Relaxed structures from a DFT study of an adlayer of EtCp on Ir(211)

They can include metastable forms and reference structures, such as a clean host or a free molecule. Learned potentials proposed many of the starting structures, and made any amorphous part.

A slab (C56H72Ir120), relaxed in rev-vdW-DF2 with the first 60 atoms held:
248
Lattice="13.643 0 0 -2.7286 13.3674 0 0 0 30" pbc="T T F"
Ir 6.822 0 6
Ir -0.273 1.337 6
Ir 6.276 2.674 6
Ir -0.819 4.01 6
Ir 5.73 5.347 6
Ir -1.364 6.684 6
Ir 5.184 8.02 6
Ir -1.91 9.357 6
Ir 4.639 10.694 6
Ir -2.456 12.031 6
Ir 2.183 0.446 6.788
Ir 8.732 1.782 6.788
Ir 1.637 3.119 6.788
Ir 8.186 4.456 6.788
Ir 1.091 5.792 6.788
Ir 7.64 7.129 6.788
Ir 0.546 8.466 6.788
Ir 7.094 9.803 6.788
Ir 0 11.139 6.788
Ir 6.549 12.476 6.788
Ir 11.187 0.891 7.575
Ir 4.093 2.228 7.575
Ir 10.642 3.565 7.575
Ir 3.547 4.901 7.575
Ir 10.096 6.238 7.575
Ir 3.002 7.575 7.575
Ir 9.55 8.912 7.575
Ir 2.456 10.248 7.575
Ir 9.004 11.585 7.575
Ir 1.91 12.922 7.575
Ir 0 0 8.363
Ir 6.549 1.337 8.363
Ir -0.546 2.674 8.363
Ir 6.003 4.01 8.363
Ir -1.091 5.347 8.363
Ir 5.457 6.684 8.363
Ir -1.637 8.02 8.363
Ir 4.912 9.357 8.363
Ir -2.183 10.694 8.363
Ir 4.366 12.031 8.363
Ir 9.004 0.446 9.151
Ir 1.91 1.782 9.151
Ir 8.459 3.119 9.151
Ir 1.364 4.456 9.151
Ir 7.913 5.792 9.151
Ir 0.819 7.129 9.151
Ir 7.367 8.466 9.151
Ir 0.273 9.803 9.151
Ir 6.822 11.139 9.151
Ir -0.273 12.476 9.151
Ir 4.366 0.891 9.938
Ir 10.914 2.228 9.938
Ir 3.82 3.565 9.938
Ir 10.369 4.901 9.938
Ir 3.274 6.238 9.938
Ir 9.823 7.575 9.938
Ir 2.729 8.912 9.938
Ir 9.277 10.248 9.938
Ir 2.183 11.585 9.938
Ir 8.732 12.922 9.938
Ir 6.8 0.006 10.713
Ir 13.348 1.325 10.699
Ir 6.259 2.661 10.717
Ir 12.811 4.003 10.685
Ir 5.712 5.336 10.698
Ir 12.258 6.69 10.711
Ir 5.162 8.01 10.697
Ir 11.719 9.346 10.712
Ir 4.626 10.69 10.686
Ir 11.171 12.02 10.699
Ir 1.061 5.781 11.44
Ir 6.513 12.467 11.447
Ir 2.165 0.43 11.499
Ir 8.699 1.785 11.477
Ir 1.627 3.076 11.489
Ir 8.157 4.455 11.504
Ir 7.62 7.116 11.5
Ir 0.513 8.471 11.472
Ir 7.083 9.763 11.493
Ir -0.024 11.135 11.503
Ir 11.182 0.889 12.292
Ir 4.088 2.212 12.309
Ir 10.639 3.564 12.284
Ir 3.554 4.898 12.27
Ir 10.104 6.25 12.307
Ir 2.997 7.574 12.279
Ir 9.549 8.895 12.301
Ir 2.457 10.254 12.29
Ir 9.013 11.585 12.271
Ir 1.921 12.931 12.317
Ir 13.086 2.679 13.042
Ir 5.418 6.674 13.02
Ir 4.903 9.366 13.036
Ir 10.88 13.35 13.026
Ir 5.99 3.985 13.061
Ir -1.08 5.331 13.068
Ir 11.45 10.663 13.063
Ir 4.374 12.017 13.085
Ir 6.562 1.297 13.301
Ir -1.619 7.988 13.296
Ir 1.329 4.433 13.749
Ir 0.851 7.075 13.739
Ir 9.031 0.394 13.752
Ir 6.791 11.125 13.758
Ir 8.408 3.124 13.864
Ir 7.878 5.752 13.89
Ir 0.244 9.807 13.858
Ir -0.296 12.424 13.876
Ir 1.786 1.784 14.006
Ir 7.256 8.48 13.998
Ir 3.762 3.578 14.5
Ir 9.222 10.263 14.496
Ir 10.917 2.217 14.564
Ir 10.391 4.854 14.552
Ir 3.184 6.197 14.56
Ir 2.736 8.869 14.554
Ir 2.221 11.536 14.588
Ir 8.638 12.886 14.575
Ir 4.285 0.91 14.658
Ir 9.752 7.601 14.663
C -1.156 7.911 15.425
C 6.977 1.237 15.457
H 7.626 0.345 15.602
C 0.771 0.733 15.649
C 6.598 6.069 15.62
H -0.497 7.022 15.559
C -1.547 12.677 15.621
H 5.847 5.283 15.675
C 6.241 7.505 15.658
H -2.27 11.864 15.683
H 13.36 0.982 15.769
C 7.643 2.543 15.78
H 5.202 7.806 15.772
C -0.472 9.196 15.785
H 4.844 9.974 15.767
H -0.536 2.917 15.89
C 12.071 3.157 16.109
C 7.941 5.95 16.081
C 3.813 9.985 16.117
C -0.2 12.609 16.081
C 5.711 1.16 16.245
C 1.848 1.51 16.2
H 8.637 2.417 16.245
C 11.66 4.577 16.247
H 12.428 5.355 16.243
C 11.224 7.815 16.22
C 7.343 8.235 16.217
H 0.526 9.048 16.235
C 3.017 0.601 16.37
H 3.356 4.366 16.38
C 8.485 7.288 16.387
H 8.783 11.151 16.378
H 8.38 5.055 16.502
C 3.189 11.257 16.535
H 0.279 11.731 16.5
H 0.901 5.515 16.601
C 3.177 5.481 16.581
C 8.633 12.259 16.625
C 6.715 3.203 16.709
H 6.48 10.127 16.745
H 3.859 12.116 16.663
H 5.579 0.248 16.83
H 0.995 3.403 16.78
H 11.117 6.891 16.793
C 3.12 8.912 16.773
C -1.369 9.825 16.762
H 6.362 12.319 16.805
C 11.177 2.365 16.909
H 3.545 7.934 16.98
C 5.677 2.396 17.062
C 1.821 5.717 17.143
C 11.22 9.026 17.08
H 11.364 1.342 17.222
C 1.627 2.612 17.198
H 6.924 4.122 17.248
C 10.594 4.565 17.234
C 7.123 9.358 17.188
H 3.574 0.718 17.295
H 9.053 7.368 17.317
H -1.125 10.709 17.349
C 7.323 12.458 17.298
H 2.58 3.091 17.437
H 8.071 9.852 17.421
C 10.299 3.262 17.621
C 2.267 10.89 17.629
H 10.695 12.449 17.581
H 10.136 5.448 17.678
H 5.167 5.781 17.655
C 4.085 5.877 17.685
C 2.175 9.52 17.688
C 9.62 12.565 17.691
H 0.018 1.632 18.306
H 5.521 8.386 18.313
H 9.441 8.861 18.327
H 3.977 2.051 18.376
C 4.938 2.579 18.362
C 1.937 6.215 18.405
H 1.544 8.957 18.377
C 10.491 9.172 18.386
H 1.768 12.852 18.365
H 8.902 1.902 18.507
C 1.003 2.084 18.494
H 4.703 3.644 18.512
C 6.499 8.853 18.494
C 7.536 12.826 18.593
C 9.34 2.893 18.708
H 8.507 3.614 18.721
H 10.476 10.235 18.668
C 1.696 11.802 18.677
C 3.345 6.288 18.765
H 0.622 11.595 18.841
C 8.969 12.867 18.858
H 1.644 1.317 18.963
H 7.148 8.109 18.987
H 1.112 6.506 19.06
H 0.88 2.909 19.214
H 11.221 7.282 19.236
H 6.36 9.694 19.192
H 6.765 13.046 19.336
H 6.125 1.042 19.388
C 11.182 8.354 19.491
C 5.775 2.074 19.551
H -1.425 8.697 19.637
H 6.662 2.704 19.703
H -2.01 12.58 19.718
H 5.952 6.228 19.829
H 3.518 11.84 19.883
C 2.443 11.639 20.012
H 10.847 2.183 20.12
C 10.009 2.89 20.091
C 3.847 6.753 20.101
H 3.993 7.85 20.073
C 9.584 13.181 20.194
H 12.52 0.899 20.256
H 10.402 3.888 20.336
H 10.645 8.453 20.447
H 2.341 10.613 20.393
H 5.181 2.087 20.478
C 10.878 12.424 20.503
C 5.142 6.077 20.557
H 10.696 11.343 20.584
H 4.996 4.993 20.676
H 2.051 12.334 20.77
H 9.288 2.601 20.872
H 3.058 6.582 20.853
H 8.842 12.979 20.985
H 5.481 6.484 21.521
H -2.33 12.767 21.454

A slab (C56H72Ir120), relaxed in rev-vdW-DF2 with the first 60 atoms held:
248
Lattice="13.643 0 0 -2.7286 13.3674 0 0 0 30" pbc="T T F"
Ir 6.822 0 6
Ir -0.273 1.337 6
Ir 6.276 2.674 6
Ir -0.819 4.01 6
Ir 5.73 5.347 6
Ir -1.364 6.684 6
Ir 5.184 8.02 6
Ir -1.91 9.357 6
Ir 4.639 10.694 6
Ir -2.456 12.031 6
Ir 2.183 0.446 6.788
Ir 8.732 1.782 6.788
Ir 1.637 3.119 6.788
Ir 8.186 4.456 6.788
Ir 1.091 5.792 6.788
Ir 7.64 7.129 6.788
Ir 0.546 8.466 6.788
Ir 7.094 9.803 6.788
Ir 0 11.139 6.788
Ir 6.549 12.476 6.788
Ir 11.187 0.891 7.575
Ir 4.093 2.228 7.575
Ir 10.642 3.565 7.575
Ir 3.547 4.901 7.575
Ir 10.096 6.238 7.575
Ir 3.002 7.575 7.575
Ir 9.55 8.912 7.575
Ir 2.456 10.248 7.575
Ir 9.004 11.585 7.575
Ir 1.91 12.922 7.575
Ir 0 0 8.363
Ir 6.549 1.337 8.363
Ir -0.546 2.674 8.363
Ir 6.003 4.01 8.363
Ir -1.091 5.347 8.363
Ir 5.457 6.684 8.363
Ir -1.637 8.02 8.363
Ir 4.912 9.357 8.363
Ir -2.183 10.694 8.363
Ir 4.366 12.031 8.363
Ir 9.004 0.446 9.151
Ir 1.91 1.782 9.151
Ir 8.459 3.119 9.151
Ir 1.364 4.456 9.151
Ir 7.913 5.792 9.151
Ir 0.819 7.129 9.151
Ir 7.367 8.466 9.151
Ir 0.273 9.803 9.151
Ir 6.822 11.139 9.151
Ir -0.273 12.476 9.151
Ir 4.366 0.891 9.938
Ir 10.914 2.228 9.938
Ir 3.82 3.565 9.938
Ir 10.369 4.901 9.938
Ir 3.274 6.238 9.938
Ir 9.823 7.575 9.938
Ir 2.729 8.912 9.938
Ir 9.277 10.248 9.938
Ir 2.183 11.585 9.938
Ir 8.732 12.922 9.938
Ir 6.799 0.007 10.713
Ir 13.35 1.324 10.697
Ir 6.257 2.66 10.72
Ir 12.811 4.003 10.684
Ir 5.715 5.335 10.7
Ir 12.258 6.691 10.71
Ir 5.164 8.009 10.696
Ir 11.717 9.346 10.716
Ir 4.625 10.688 10.687
Ir 11.173 12.019 10.701
Ir 1.059 5.779 11.439
Ir 6.512 12.463 11.444
Ir 2.167 0.432 11.502
Ir 8.698 1.785 11.474
Ir 1.628 3.074 11.491
Ir 8.159 4.452 11.505
Ir 7.622 7.116 11.503
Ir 0.512 8.472 11.472
Ir 7.084 9.759 11.493
Ir -0.022 11.135 11.506
Ir 11.182 0.889 12.28
Ir 4.086 2.216 12.322
Ir 10.641 3.562 12.28
Ir 3.556 4.899 12.268
Ir 10.107 6.258 12.306
Ir 2.997 7.572 12.272
Ir 9.545 8.9 12.317
Ir 2.458 10.253 12.29
Ir 9.013 11.586 12.27
Ir 1.92 12.935 12.322
Ir 13.087 2.675 13.038
Ir 5.421 6.673 13.023
Ir 4.904 9.359 13.038
Ir 10.881 13.353 13.026
Ir 5.994 3.982 13.065
Ir -1.083 5.331 13.066
Ir 11.452 10.665 13.066
Ir 4.371 12.014 13.083
Ir 6.565 1.298 13.305
Ir -1.619 7.988 13.299
Ir 9.033 0.391 13.741
Ir 1.322 4.431 13.744
Ir 0.851 7.073 13.735
Ir 6.782 11.119 13.749
Ir 8.42 3.117 13.867
Ir 7.889 5.747 13.886
Ir 0.246 9.805 13.86
Ir -0.295 12.426 13.881
Ir 1.776 1.785 14.036
Ir 7.247 8.472 14.029
Ir 3.753 3.583 14.508
Ir 10.391 4.848 14.546
Ir 9.211 10.27 14.504
Ir 10.92 2.207 14.562
Ir 3.184 6.196 14.553
Ir 2.739 8.861 14.551
Ir 2.221 11.53 14.59
Ir 8.64 12.888 14.56
Ir 4.288 0.918 14.666
Ir 9.756 7.602 14.672
C -1.155 7.902 15.428
C 6.998 1.213 15.453
H 7.612 0.295 15.585
C 6.645 6.012 15.635
H -0.507 7.003 15.555
C -1.533 12.663 15.637
C 0.775 0.716 15.67
H 5.918 5.204 15.698
C 6.252 7.44 15.671
H -2.247 11.843 15.703
H 13.362 0.959 15.796
C 7.718 2.485 15.799
H -0.533 2.973 15.806
H 5.207 7.718 15.787
C -0.453 9.177 15.789
H 4.843 9.979 15.753
C 12.079 3.171 16.089
C 7.993 5.932 16.093
C 3.816 9.969 16.117
C -0.182 12.608 16.09
C 5.732 1.167 16.244
C 1.842 1.5 16.233
H 8.721 2.313 16.227
C 11.23 7.816 16.232
C 7.33 8.198 16.244
H 0.547 9.012 16.225
H 3.362 4.211 16.343
C 11.626 4.573 16.271
H 12.38 5.366 16.266
H 8.747 10.948 16.319
C 3.026 0.604 16.384
C 8.501 7.283 16.403
H 8.463 5.046 16.503
C 3.186 5.35 16.51
H 0.909 5.385 16.479
C 3.167 11.225 16.549
H 0.306 11.731 16.501
C 8.593 12.085 16.522
H 6.313 12.158 16.544
H 3.819 12.095 16.699
H 5.581 0.252 16.822
C 6.838 3.146 16.772
H 11.112 6.885 16.791
C 3.15 8.875 16.765
C -1.328 9.804 16.788
C 11.253 2.336 16.912
H 0.875 3.295 16.944
H 6.346 9.994 16.893
C 1.815 5.592 17.043
H 3.59 7.901 16.962
C 5.758 2.384 17.093
C 11.254 9.016 17.11
C 7.237 12.308 17.1
H 11.487 1.312 17.197
H 3.59 0.723 17.308
C 1.582 2.537 17.291
H 7.103 4.032 17.346
C 10.64 4.509 17.343
H 9.069 7.378 17.332
C 7.058 9.255 17.275
H -1.066 10.681 17.377
H 2.502 3.074 17.537
H 7.969 9.808 17.521
H 5.152 5.668 17.635
C 4.068 5.754 17.632
C 2.248 10.824 17.635
H 10.588 12.297 17.616
C 9.506 12.411 17.644
C 10.405 3.198 17.717
C 2.191 9.452 17.684
H 10.187 5.379 17.816
H 3.984 2.19 18.332
C 1.903 6.105 18.301
H 9.441 9.036 18.314
H 0.058 1.411 18.38
C 5.013 2.562 18.388
H 5.528 8.15 18.373
H 1.567 8.869 18.364
C 10.526 9.165 18.416
C 7.362 12.724 18.391
H 1.689 12.764 18.378
H 8.685 2.16 18.472
C 1.033 1.884 18.567
H 4.933 3.634 18.627
C 6.496 8.633 18.56
C 3.305 6.176 18.689
C 1.643 11.712 18.684
C 8.776 12.758 18.748
H 10.673 10.192 18.786
H 0.574 11.475 18.834
C 9.541 2.747 18.854
H 1.06 6.41 18.925
H 1.718 1.11 18.953
H 7.182 7.876 18.977
H 6.539 12.989 19.058
H 8.379 4.574 19.197
H 10.894 7.126 19.156
H 5.933 0.788 19.297
H 6.351 9.414 19.323
H 0.903 2.644 19.354
C 5.731 1.84 19.542
H 10.124 2.034 19.462
C 11.046 8.171 19.468
H -1.517 8.311 19.634
C 9.04 3.884 19.746
H 6.695 2.319 19.758
H 3.451 11.77 19.912
C 3.786 6.596 20.044
C 2.378 11.551 20.026
H 9.881 4.473 20.144
H 4.887 6.594 20.06
C 9.303 13.045 20.121
H 10.405 13.038 20.098
H 3.471 7.637 20.245
H 11.735 0.695 20.439
H 10.526 8.313 20.428
H 2.29 10.519 20.396
H 5.122 1.864 20.459
H 8.472 3.491 20.601
H 1.966 12.231 20.787
H 9.108 11.01 20.884
H 3.58 4.644 20.997
H 2.152 5.682 21.178
C 3.252 5.683 21.157
H 7.699 12.037 21.217
C 8.798 12.03 21.157
H 3.61 6.01 22.144
H 9.193 12.255 22.159

A slab (C56H72Ir120), relaxed in rev-vdW-DF2 with the first 60 atoms held:
248
Lattice="13.643 0 0 -2.7286 13.3674 0 0 0 30" pbc="T T F"
Ir 6.822 0 6
Ir -0.273 1.337 6
Ir 6.276 2.674 6
Ir -0.819 4.01 6
Ir 5.73 5.347 6
Ir -1.364 6.684 6
Ir 5.184 8.02 6
Ir -1.91 9.357 6
Ir 4.639 10.694 6
Ir -2.456 12.031 6
Ir 2.183 0.446 6.788
Ir 8.732 1.782 6.788
Ir 1.637 3.119 6.788
Ir 8.186 4.456 6.788
Ir 1.091 5.792 6.788
Ir 7.64 7.129 6.788
Ir 0.546 8.466 6.788
Ir 7.094 9.803 6.788
Ir 0 11.139 6.788
Ir 6.549 12.476 6.788
Ir 11.187 0.891 7.575
Ir 4.093 2.228 7.575
Ir 10.642 3.565 7.575
Ir 3.547 4.901 7.575
Ir 10.096 6.238 7.575
Ir 3.002 7.575 7.575
Ir 9.55 8.912 7.575
Ir 2.456 10.248 7.575
Ir 9.004 11.585 7.575
Ir 1.91 12.922 7.575
Ir 0 0 8.363
Ir 6.549 1.337 8.363
Ir -0.546 2.674 8.363
Ir 6.003 4.01 8.363
Ir -1.091 5.347 8.363
Ir 5.457 6.684 8.363
Ir -1.637 8.02 8.363
Ir 4.912 9.357 8.363
Ir -2.183 10.694 8.363
Ir 4.366 12.031 8.363
Ir 9.004 0.446 9.151
Ir 1.91 1.782 9.151
Ir 8.459 3.119 9.151
Ir 1.364 4.456 9.151
Ir 7.913 5.792 9.151
Ir 0.819 7.129 9.151
Ir 7.367 8.466 9.151
Ir 0.273 9.803 9.151
Ir 6.822 11.139 9.151
Ir -0.273 12.476 9.151
Ir 4.366 0.891 9.938
Ir 10.914 2.228 9.938
Ir 3.82 3.565 9.938
Ir 10.369 4.901 9.938
Ir 3.274 6.238 9.938
Ir 9.823 7.575 9.938
Ir 2.729 8.912 9.938
Ir 9.277 10.248 9.938
Ir 2.183 11.585 9.938
Ir 8.732 12.922 9.938
Ir 6.801 0.006 10.713
Ir 13.348 1.325 10.699
Ir 6.259 2.661 10.717
Ir 12.811 4.004 10.685
Ir 5.713 5.336 10.698
Ir 12.258 6.69 10.711
Ir 5.162 8.01 10.696
Ir 11.719 9.346 10.712
Ir 4.626 10.69 10.686
Ir 11.171 12.02 10.7
Ir 1.061 5.781 11.44
Ir 6.513 12.467 11.447
Ir 2.165 0.43 11.499
Ir 8.699 1.785 11.477
Ir 1.627 3.076 11.49
Ir 8.157 4.455 11.504
Ir 7.62 7.116 11.5
Ir 0.513 8.471 11.472
Ir 7.083 9.763 11.493
Ir -0.024 11.135 11.503
Ir 11.182 0.889 12.292
Ir 4.088 2.212 12.308
Ir 10.639 3.565 12.284
Ir 3.554 4.899 12.27
Ir 10.104 6.25 12.307
Ir 2.998 7.574 12.28
Ir 9.55 8.895 12.3
Ir 2.457 10.254 12.29
Ir 9.013 11.586 12.271
Ir 1.921 12.931 12.317
Ir 13.086 2.679 13.042
Ir 5.418 6.674 13.02
Ir 4.903 9.366 13.036
Ir 10.88 13.35 13.026
Ir 5.99 3.985 13.061
Ir -1.08 5.331 13.068
Ir 11.45 10.664 13.064
Ir 4.374 12.017 13.084
Ir 6.562 1.297 13.302
Ir -1.619 7.988 13.295
Ir 1.33 4.433 13.75
Ir 0.851 7.075 13.739
Ir 9.031 0.395 13.752
Ir 6.792 11.126 13.758
Ir 8.408 3.125 13.864
Ir 7.878 5.753 13.89
Ir 0.245 9.807 13.857
Ir -0.296 12.424 13.877
Ir 1.786 1.784 14.005
Ir 7.257 8.481 13.997
Ir 3.762 3.577 14.5
Ir 9.222 10.262 14.495
Ir 10.917 2.217 14.564
Ir 10.391 4.854 14.552
Ir 3.184 6.197 14.56
Ir 2.737 8.87 14.554
Ir 2.221 11.537 14.587
Ir 8.637 12.886 14.575
Ir 4.285 0.91 14.658
Ir 9.752 7.602 14.663
C -1.155 7.913 15.424
C 6.976 1.238 15.457
H 7.625 0.347 15.603
C 0.771 0.734 15.649
C 6.598 6.071 15.62
H -0.496 7.024 15.56
C -1.548 12.678 15.622
H 5.847 5.286 15.675
C 6.242 7.507 15.658
H -2.271 11.865 15.685
H 13.36 0.982 15.769
C 7.642 2.545 15.78
H 5.203 7.809 15.772
C -0.471 9.198 15.785
H 4.848 9.971 15.763
H -0.536 2.912 15.894
C 12.071 3.156 16.109
C 7.941 5.952 16.081
C 3.817 9.986 16.113
C -0.2 12.611 16.082
C 5.71 1.161 16.245
C 1.847 1.512 16.199
H 8.635 2.42 16.245
C 11.665 4.578 16.243
H 12.435 5.353 16.237
C 11.225 7.816 16.219
C 7.344 8.238 16.217
H 0.526 9.05 16.236
C 3.016 0.603 16.37
H 3.356 4.371 16.384
C 8.486 7.29 16.387
H 8.774 11.159 16.381
H 8.379 5.057 16.503
C 3.197 11.261 16.529
H 0.279 11.733 16.503
H 0.902 5.522 16.607
C 3.177 5.485 16.584
C 8.625 12.266 16.627
C 6.713 3.205 16.708
H 6.482 10.13 16.744
H 3.869 12.119 16.654
H 5.58 0.25 16.832
H 0.998 3.408 16.774
H 11.119 6.892 16.791
C 3.122 8.916 16.772
C -1.369 9.828 16.761
H 6.353 12.326 16.806
C 11.173 2.369 16.909
H 3.545 7.937 16.98
C 5.675 2.398 17.061
C 1.823 5.724 17.147
C 11.219 9.028 17.078
H 11.356 1.346 17.225
C 1.626 2.616 17.195
H 6.921 4.125 17.247
C 10.596 4.572 17.227
C 7.126 9.361 17.187
H 3.573 0.721 17.296
H 9.053 7.37 17.316
H -1.125 10.711 17.348
C 7.314 12.467 17.298
H 2.581 3.092 17.435
H 8.075 9.854 17.418
C 10.297 3.271 17.618
C 2.275 10.897 17.625
H 10.686 12.457 17.584
H 10.141 5.457 17.67
H 5.17 5.786 17.654
C 4.088 5.884 17.685
C 2.179 9.527 17.686
C 9.611 12.574 17.692
H 0.012 1.643 18.301
H 5.526 8.389 18.314
H 9.443 8.86 18.33
H 3.979 2.048 18.38
C 4.935 2.583 18.361
C 1.941 6.225 18.408
H 1.546 8.968 18.377
C 10.492 9.175 18.385
H 1.766 12.859 18.356
H 8.897 1.92 18.514
C 0.999 2.09 18.49
H 4.691 3.648 18.505
C 6.504 8.857 18.495
C 7.526 12.837 18.594
C 9.339 2.91 18.708
H 8.509 3.635 18.721
H 10.474 10.238 18.666
C 1.714 11.811 18.677
C 3.35 6.298 18.765
H 0.647 11.591 18.864
C 8.96 12.878 18.858
H 1.636 1.321 18.96
H 7.153 8.113 18.986
H 1.118 6.518 19.063
H 0.878 2.915 19.21
H 11.229 7.288 19.236
H 6.367 9.698 19.192
H 6.755 13.057 19.336
H 6.138 1.064 19.393
C 11.188 8.36 19.49
C 5.778 2.093 19.552
H -1.42 8.706 19.632
H 6.658 2.733 19.701
H -2.023 12.579 19.723
H 5.957 6.223 19.827
H 3.562 11.878 19.841
C 2.493 11.666 19.996
H 10.846 2.201 20.121
C 10.011 2.912 20.09
C 3.856 6.765 20.099
H 4.009 7.861 20.066
C 9.574 13.195 20.194
H 12.517 0.911 20.251
H 10.41 3.91 20.327
H 10.654 8.459 20.447
H 2.41 10.642 20.386
H 5.183 2.105 20.479
C 10.863 12.43 20.507
C 5.147 6.083 20.557
H 10.673 11.35 20.59
H 4.994 5 20.682
H 2.11 12.362 20.758
H 9.292 2.633 20.875
H 3.066 6.603 20.852
H 8.829 13.001 20.985
H 5.491 6.493 21.518
H -2.344 12.772 21.458
